Relaxed surfaces of Cu2O (Pn-3m)

Miller indices refer to the conventional cell with roughly a = 4.3 Å. A slab's termination, or an adsorbate's site, needn't be the most stable one. Unless it was free, the lattice is the bulk crystal's, which may come from another functional.

A (111) slab (64 Cu and 32 O atoms), relaxed in r2SCAN with the first 28 atoms held:
96
Lattice="6.0044 0 0 0 10.3998 0 0 0 32.5245" pbc="T T F"
O 3.002 1.733 13.198
O 0 6.933 13.198
O 0 0 14.424
O 3.002 5.2 14.424
Cu 0 1.733 15.037
Cu 3.002 1.733 15.037
Cu 1.501 4.333 15.037
Cu 4.503 4.333 15.037
Cu 0 6.933 15.037
Cu 3.002 6.933 15.037
Cu 1.501 9.533 15.037
Cu 4.503 9.533 15.037
O 0 3.467 15.649
O 3.002 8.667 15.649
O 3.002 1.733 16.875
O 0 6.933 16.875
Cu 1.501 0.867 17.488
Cu 4.503 0.867 17.488
Cu 0 3.467 17.488
Cu 3.002 3.467 17.488
Cu 1.501 6.067 17.488
Cu 4.503 6.067 17.488
Cu 0 8.667 17.488
Cu 3.002 8.667 17.488
O 0 0 18.101
O 3.002 5.2 18.101
O 0 3.467 19.326
O 3.002 8.667 19.326
O 0.367 0.308 7.101
O 2.635 5.508 7.101
Cu 1.181 4.621 7.699
Cu 1.821 9.82 7.699
Cu 0.053 1.964 7.754
Cu 4.024 4.54 7.756
Cu 2.949 7.164 7.754
Cu 4.982 9.74 7.756
Cu 2.409 2.576 8.041
Cu 0.593 7.776 8.041
O 5.638 3.718 8.185
O 3.368 8.918 8.185
O 3.2 1.738 9.554
O 5.807 6.938 9.554
Cu 5.833 3.598 10.045
Cu 3.174 8.798 10.045
Cu 4.713 0.901 10.139
Cu 4.294 6.101 10.139
Cu 1.721 0.856 10.198
Cu 1.281 6.055 10.198
Cu 3.044 3.435 10.305
Cu 5.962 8.635 10.305
O 0.188 0.01 10.771
O 2.814 5.21 10.771
O 0.001 3.468 11.894
O 3.001 8.668 11.894
Cu 1.508 2.607 12.537
Cu 1.494 7.807 12.537
Cu 0.074 0.021 12.596
Cu 4.51 2.6 12.557
Cu 2.928 5.221 12.596
Cu 5.992 5.192 12.569
Cu 4.496 7.8 12.557
Cu 3.015 10.392 12.569
Cu 3.077 5.179 19.928
Cu 5.93 10.379 19.928
Cu 2.989 0.008 19.956
Cu 1.508 2.6 19.967
Cu 4.511 2.593 19.988
Cu 0.013 5.208 19.956
Cu 1.494 7.8 19.967
Cu 4.496 7.793 19.988
O 3.003 1.732 20.63
O 6.003 6.932 20.63
O 3.19 5.19 21.753
O 5.817 10.389 21.753
Cu 0.042 1.765 22.219
Cu 2.96 6.965 22.219
Cu 4.724 4.344 22.326
Cu 4.283 9.544 22.326
Cu 1.711 4.299 22.385
Cu 1.291 9.499 22.385
Cu 2.831 1.602 22.479
Cu 0.171 6.802 22.479
O 0.198 3.462 22.97
O 2.804 8.662 22.97
O 2.636 1.482 24.339
O 0.366 6.682 24.339
Cu 5.412 2.624 24.484
Cu 3.595 7.824 24.484
Cu 4.183 0.579 24.826
Cu 1.022 0.66 24.768
Cu 3.056 3.236 24.771
Cu 4.824 5.779 24.826
Cu 1.98 5.86 24.768
Cu 5.951 8.436 24.771
O 3.369 4.892 25.423
O 5.637 10.092 25.423

A (111) slab (40 Cu and 20 O atoms), relaxed in r2SCAN+rVV10:
60
Lattice="5.9812 0 0 0 10.3597 0 0 0 25.1281" pbc="T T F"
O 0.389 0.327 7.106
O 2.63 5.507 7.106
Cu 1.181 4.627 7.718
Cu 1.839 9.807 7.718
Cu 0.063 1.973 7.772
Cu 4.01 4.539 7.773
Cu 2.957 7.153 7.772
Cu 4.99 9.719 7.773
Cu 2.406 2.585 8.048
Cu 0.613 7.765 8.048
O 5.62 3.722 8.203
O 3.38 8.902 8.203
O 3.217 1.733 9.542
O 5.784 6.913 9.542
Cu 4.72 0.902 10.141
Cu 5.822 3.587 10.056
Cu 4.281 6.081 10.141
Cu 3.179 8.767 10.056
Cu 1.748 0.853 10.196
Cu 1.271 6.033 10.196
Cu 3.044 3.41 10.318
Cu 5.957 8.59 10.318
O 0.216 0.007 10.752
O 2.804 5.187 10.752
O 0.01 3.45 11.895
O 3.009 8.629 11.895
Cu 1.51 2.584 12.571
Cu 4.5 2.584 12.571
Cu 2.847 5.174 12.571
Cu 5.957 5.174 12.571
Cu 1.51 7.764 12.571
Cu 4.5 7.764 12.571
Cu 0.172 10.354 12.571
Cu 3.043 10.354 12.571
O 3.009 1.719 13.247
O 0.01 6.899 13.247
O 2.804 5.162 14.389
O 0.216 10.341 14.389
Cu 5.957 1.758 14.823
Cu 3.044 6.938 14.823
Cu 1.271 4.316 14.945
Cu 1.748 9.495 14.945
Cu 4.281 4.267 15
Cu 4.72 9.447 15
Cu 3.179 1.581 15.086
Cu 5.822 6.761 15.086
O 5.784 3.435 15.6
O 3.217 8.615 15.6
O 3.38 1.446 16.938
O 5.62 6.626 16.938
Cu 0.613 2.583 17.093
Cu 2.406 7.763 17.093
Cu 1.839 0.542 17.424
Cu 4.99 0.629 17.368
Cu 2.957 3.196 17.369
Cu 1.181 5.722 17.424
Cu 4.01 5.809 17.368
Cu 0.063 8.375 17.369
O 2.63 4.841 18.036
O 0.389 10.021 18.036

A (221) slab (64 Cu and 32 O atoms), relaxed in r2SCAN+rVV10 with the first 32 atoms held:
96
Lattice="9.4571 0 0 -3.7828 11.3485 0 0 0 25.4182" pbc="T T F"
O 5.201 1.734 10.947
O 3.31 7.408 10.947
Cu 1.891 0.63 11.299
Cu 0.946 3.468 11.299
Cu 0 6.305 11.299
Cu -0.946 9.142 11.299
O 6.147 5.201 11.652
O 4.256 10.876 11.652
Cu 8.511 1.261 12.004
Cu 7.566 4.098 12.004
Cu 6.62 6.935 12.004
Cu 5.674 9.772 12.004
O -0.473 2.995 12.357
O -2.364 8.669 12.357
Cu 5.674 1.891 12.709
Cu 4.729 4.729 12.709
Cu 3.783 7.566 12.709
Cu 2.837 10.403 12.709
O 2.364 0.788 13.062
O 0.473 6.462 13.062
Cu 2.837 2.522 13.414
Cu 1.891 5.359 13.414
Cu 0.946 8.196 13.414
Cu 0 11.033 13.414
O 3.31 4.256 13.766
O 1.419 9.93 13.766
Cu 0.946 0.315 14.119
Cu 0 3.152 14.119
Cu -0.946 5.989 14.119
Cu -1.891 8.827 14.119
O 6.147 2.049 14.471
O 4.256 7.723 14.471
O 3.998 1.368 7.299
O 2.106 7.042 7.299
Cu 5.292 0.224 7.857
Cu 4.18 3.077 7.884
Cu 3.401 5.898 7.857
Cu 2.288 8.751 7.884
Cu 6.481 3.849 8.168
O 4.856 4.797 8.161
Cu 4.59 9.523 8.168
O 2.965 10.472 8.161
Cu 2.71 0.907 8.452
Cu 0.818 6.581 8.452
Cu 1.661 4.187 8.564
Cu -0.231 9.862 8.564
O 7.963 2.799 8.669
O 6.072 8.474 8.669
Cu -0.046 1.8 9.199
Cu -0.825 4.445 9.212
Cu -1.938 7.474 9.199
Cu -2.716 10.119 9.212
O 1.291 0.573 9.561
O -0.601 6.248 9.561
Cu 6.727 2.133 9.94
Cu 4.836 7.807 9.94
Cu 5.368 5.119 9.953
Cu 3.476 10.793 9.953
O 2.382 3.923 10.309
O 0.491 9.597 10.309
Cu 3.779 2.824 10.655
Cu 2.833 5.658 10.697
Cu 1.887 8.498 10.655
Cu 0.942 11.332 10.697
Cu 7.579 0.935 14.722
Cu 5.687 6.609 14.722
Cu 6.631 3.775 14.763
Cu 4.74 9.449 14.763
O 7.088 5.492 15.109
O 5.197 11.166 15.109
Cu 4.687 1.452 15.478
Cu 3.984 4.658 15.465
Cu 2.795 7.127 15.478
Cu 2.093 10.332 15.465
O 0.516 3.468 15.857
O -1.376 9.142 15.857
Cu 1.777 2.16 16.207
Cu 0.846 5.252 16.22
Cu -0.115 7.835 16.207
Cu -1.045 10.926 16.22
O 3.299 1.245 16.75
O 1.408 6.919 16.75
Cu -0.053 0.46 16.855
Cu -1.945 6.134 16.855
Cu -0.819 2.882 16.966
Cu -2.71 8.557 16.966
Cu 3.857 2.973 17.249
Cu 1.965 8.647 17.249
O 4.589 4.707 17.256
O 2.697 10.381 17.256
Cu 6.162 3.736 17.535
Cu 4.27 9.411 17.535
Cu 6.984 0.786 17.56
Cu 5.093 6.46 17.56
O 7.332 2.478 18.119
O 5.441 8.152 18.119

A (110) slab (40 Cu and 20 O atoms), relaxed in r2SCAN+rVV10:
60
Lattice="5.9812 0 0 0 8.4587 0 0 0 29.093" pbc="T T F"
Cu 0 0.403 8.039
Cu 2.991 8.056 8.039
O 0 3.346 8.308
O 2.991 5.112 8.308
Cu 1.434 2.289 8.551
Cu 4.547 2.289 8.551
Cu 1.557 6.169 8.551
Cu 4.424 6.169 8.551
O 2.991 1.339 8.76
O 0 7.12 8.76
Cu 0 4.191 9.926
Cu 2.991 4.268 9.926
Cu 2.991 0.296 10.347
Cu 0 8.162 10.347
O 2.991 3.236 11.467
O 0 5.222 11.467
O 0 1.071 11.607
Cu 1.492 2.157 11.566
Cu 4.489 2.157 11.566
Cu 1.499 6.301 11.566
Cu 4.483 6.301 11.566
O 2.991 7.388 11.607
Cu 0 4.194 12.98
Cu 2.991 4.265 12.98
Cu 0 0.031 13.115
Cu 2.991 8.427 13.115
Cu 1.495 2.115 14.546
Cu 4.486 2.115 14.546
O 0 3.174 14.504
O 2.991 5.284 14.504
Cu 1.495 6.344 14.546
Cu 4.486 6.344 14.546
O 2.991 1.055 14.589
O 0 7.404 14.589
Cu 2.991 4.198 15.978
Cu 0 4.261 15.978
Cu 2.991 0.035 16.113
Cu 0 8.423 16.113
Cu 1.499 2.072 17.527
Cu 4.483 2.072 17.527
O 2.991 3.159 17.486
O 0 5.3 17.486
Cu 1.492 6.387 17.527
Cu 4.489 6.387 17.527
O 0 0.993 17.626
O 2.991 7.466 17.626
Cu 0 3.933 18.746
Cu 2.991 4.526 18.746
Cu 2.991 0.038 19.167
Cu 0 8.42 19.167
O 0 2.89 20.333
O 2.991 5.568 20.333
Cu 1.557 1.94 20.542
Cu 4.424 1.94 20.542
Cu 1.434 6.519 20.542
Cu 4.547 6.519 20.542
O 2.991 0.883 20.785
O 0 7.576 20.785
Cu 2.991 3.827 21.054
Cu 0 4.632 21.054

A (211) slab (48 Cu and 24 O atoms), relaxed in r2SCAN+rVV10 with the first 24 atoms held:
72
Lattice="9.4571 0 0 1.8914 9.266 0 0 0 23.6364" pbc="T T F"
O 5.201 0.386 10.523
Cu 1.891 1.544 10.523
O 8.039 2.703 10.523
Cu 9.457 3.861 10.523
O 1.419 5.019 10.523
Cu 7.566 6.177 10.523
O 4.256 7.336 10.523
Cu 5.674 8.494 10.523
Cu 4.729 1.93 11.387
Cu 2.837 4.247 11.387
Cu 10.403 6.563 11.387
Cu 8.511 8.88 11.387
Cu 0 0 12.25
O 1.419 1.158 12.25
Cu 7.566 2.317 12.25
O 4.256 3.475 12.25
Cu 5.674 4.633 12.25
O 7.093 5.791 12.25
Cu 3.783 6.95 12.25
O 9.93 8.108 12.25
Cu 2.837 0.386 13.113
Cu 0.946 2.703 13.113
Cu 8.511 5.019 13.113
Cu 6.62 7.336 13.113
O 9.228 3.453 7.001
O 5.335 8.349 7.125
O 6.477 1.161 7.152
Cu 8.046 2.098 7.194
O 2.426 6.327 7.318
Cu 3.8 7.414 7.34
Cu 5.771 2.792 7.633
Cu 0.522 0.338 7.691
Cu 2.972 0.558 8.017
Cu 1.081 2.738 7.964
Cu 8.605 4.821 8.006
Cu 6.575 7.445 8.066
O 5.344 4.378 8.569
O 7.948 6.395 8.729
Cu 5.882 0.593 8.785
O 2.519 2.111 8.901
Cu 3.788 3.439 8.913
Cu 2.004 5.622 8.861
Cu 9.338 7.574 8.874
O 10.704 8.763 8.956
Cu 4.736 5.876 9.465
Cu 8.395 1.086 9.74
Cu 6.666 3.693 9.727
Cu 2.723 8.015 9.754
O 10.061 4.361 13.752
O 6.273 8.99 13.758
Cu 5.85 0.843 13.976
O 7.28 2.03 14.047
Cu 3.947 3.044 14.038
Cu 2.068 5.484 13.973
O 3.495 6.674 14.048
Cu 9.618 7.679 14.037
Cu 6.82 3.643 14.83
Cu 3.04 8.285 14.837
Cu 8.739 1.276 14.9
Cu 4.948 5.906 14.9
Cu 9.893 3.565 15.534
Cu 6.098 8.196 15.54
Cu 2.072 1.603 15.685
Cu 7.739 6.23 15.678
O 0.647 0.484 15.773
O 3.611 2.636 15.817
O 6.316 5.109 15.763
O 9.279 7.264 15.814
Cu 2.671 4.246 16.083
Cu 8.333 8.867 16.09
Cu 4.787 1.222 16.172
Cu 10.464 5.858 16.17
